Relaxed structures from a DFT study of MeOH adsorbed on Si0.5Ge0.5(100)-(2×1), with one Cl on each dimer atom

They can include metastable forms and reference structures, such as a clean host or a free molecule. Learned potentials proposed many of the starting structures, and made any amorphous part.

A slab (CCl8Ge28H20OSi28), relaxed in r2SCAN+rVV10 with the first 32 atoms held:
86
Lattice="11.0667 0 0 0 11.0667 0 0 0 28" pbc="T T F"
H 3.596 0.844 5.008
H 9.13 0.837 5.006
H 4.705 1.918 5.013
H 10.255 1.961 5.027
H 0.814 3.579 5.035
H 6.37 3.603 5.013
H 1.926 4.693 5.019
H 7.489 4.716 5.039
H 9.122 6.337 5.039
H 3.593 6.367 5
H 4.722 7.495 5.027
H 10.248 7.492 5.04
H 0.82 9.111 5.042
H 6.348 9.117 5.04
H 1.931 10.231 5.012
H 7.464 10.232 5.009
Ge 2.767 0 5.954
Ge 8.3 0 5.954
Si 0 2.767 5.954
Ge 5.533 2.767 5.954
Ge 2.767 5.533 5.954
Si 8.3 5.533 5.954
Si 0 8.3 5.954
Si 5.533 8.3 5.954
Si 1.383 1.383 7.337
Ge 6.917 1.383 7.337
Si 4.15 4.15 7.337
Ge 9.683 4.15 7.337
Si 1.383 6.917 7.337
Si 6.917 6.917 7.337
Ge 4.15 9.683 7.337
Ge 9.683 9.683 7.337
Si 2.723 2.811 8.665
Si 0.046 5.517 8.7
Ge 5.529 5.537 8.714
Ge 2.749 8.282 8.736
Si 8.264 8.3 8.684
Si 5.551 11.046 8.708
Ge 0.004 0.038 8.759
Ge 8.333 2.737 8.777
Ge 4.116 1.387 9.97
Si 6.933 4.162 10.043
Ge 9.667 6.903 9.998
Si 1.365 4.133 10.124
Si 1.399 9.697 10.07
Si 9.717 1.393 10.216
Ge 4.154 6.924 10.212
Ge 6.911 9.662 10.157
Si 2.778 -0.001 11.359
Ge 5.536 2.776 11.351
Si 8.271 5.533 11.355
Ge 0 8.313 11.402
Si 0.031 2.767 11.559
Ge 2.714 5.505 11.608
Si 5.531 8.312 11.622
Ge 8.35 11.048 11.623
Si 1.436 1.294 12.806
Ge 9.652 4.241 12.839
Si 6.952 6.831 12.823
Si 4.099 9.777 12.831
Ge 6.836 1.416 12.903
Ge 4.215 4.096 12.918
Si 9.782 9.617 12.932
Ge 1.296 6.969 12.987
Si 5.02 0.457 14.107
Ge 3.272 2.181 14.093
Ge 7.764 3.32 14.107
Si 6.037 5.077 14.107
Ge 8.781 7.746 14.082
Ge 2.278 8.897 14.133
Si 0.495 10.633 14.107
Si 10.541 6.005 14.191
Cl 10.994 0.358 15.922
Cl 5.518 0.031 16.046
Cl 10.99 5.157 16
Cl 5.579 5.565 16.043
Cl 3.179 8.393 16.038
Cl 7.987 8.38 16.025
Cl 2.776 2.678 16.142
Cl 8.198 2.829 16.17
O 0.032 8.289 16.226
H 10.278 8.797 16.23
H 1.138 7.321 17.642
C 0.313 8.026 17.605
H 10.507 7.588 18.096
H 0.606 8.946 18.118

A slab (CCl8Ge28H20OSi28), relaxed in r2SCAN+rVV10 with the first 32 atoms held:
86
Lattice="11.0667 0 0 0 11.0667 0 0 0 28" pbc="T T F"
H 3.596 0.844 5.008
H 9.13 0.837 5.006
H 4.705 1.918 5.013
H 10.255 1.961 5.027
H 0.814 3.579 5.035
H 6.37 3.603 5.013
H 1.926 4.693 5.019
H 7.489 4.716 5.039
H 9.122 6.337 5.039
H 3.593 6.367 5
H 4.722 7.495 5.027
H 10.248 7.492 5.04
H 0.82 9.111 5.042
H 6.348 9.117 5.04
H 1.931 10.231 5.012
H 7.464 10.232 5.009
Ge 2.767 0 5.954
Ge 8.3 0 5.954
Si 0 2.767 5.954
Ge 5.533 2.767 5.954
Ge 2.767 5.533 5.954
Si 8.3 5.533 5.954
Si 0 8.3 5.954
Si 5.533 8.3 5.954
Si 1.383 1.383 7.337
Ge 6.917 1.383 7.337
Si 4.15 4.15 7.337
Ge 9.683 4.15 7.337
Si 1.383 6.917 7.337
Si 6.917 6.917 7.337
Ge 4.15 9.683 7.337
Ge 9.683 9.683 7.337
Si 2.725 2.805 8.667
Si 0.047 5.513 8.697
Ge 5.537 5.532 8.717
Ge 2.753 8.28 8.735
Si 8.259 8.301 8.681
Si 5.546 11.048 8.71
Ge 0.001 0.044 8.756
Ge 8.331 2.743 8.78
Ge 4.114 1.384 9.985
Ge 9.66 6.897 9.987
Si 1.366 4.125 10.12
Si 6.937 4.163 10.062
Si 1.4 9.702 10.058
Si 9.715 1.4 10.215
Ge 4.163 6.921 10.208
Ge 6.905 9.664 10.156
Ge 5.538 2.773 11.368
Si 8.281 5.54 11.375
Ge 11.056 8.32 11.364
Si 2.769 11.058 11.372
Si 0.035 2.764 11.566
Ge 2.729 5.49 11.589
Si 5.536 8.308 11.627
Ge 8.338 11.061 11.612
Si 1.434 1.294 12.825
Si 6.965 6.844 12.845
Si 4.1 9.768 12.841
Ge 6.832 1.413 12.927
Ge 4.218 4.096 12.933
Ge 9.653 4.226 12.862
Ge 1.298 6.964 12.917
Si 9.776 9.63 12.892
Si 5.014 0.441 14.127
Ge 3.27 2.179 14.113
Ge 7.76 3.323 14.132
Si 6.037 5.092 14.123
Si 10.553 6.033 14.145
Ge 8.816 7.776 14.074
Ge 2.254 8.875 14.097
Si 0.485 10.603 14.081
Cl 11.05 0.066 15.995
Cl 5.556 5.628 16.041
Cl 5.486 10.983 16.047
Cl 2.719 2.688 16.14
Cl 11.01 5.547 16.077
Cl 8.281 8.326 16.109
Cl 2.804 8.396 16.125
Cl 8.271 2.842 16.176
H 5.867 8.177 17.217
O 5.452 8.281 18.079
H 6.897 9.662 18.703
C 6.453 8.702 18.993
H 7.253 7.96 19.097
H 5.967 8.825 19.959
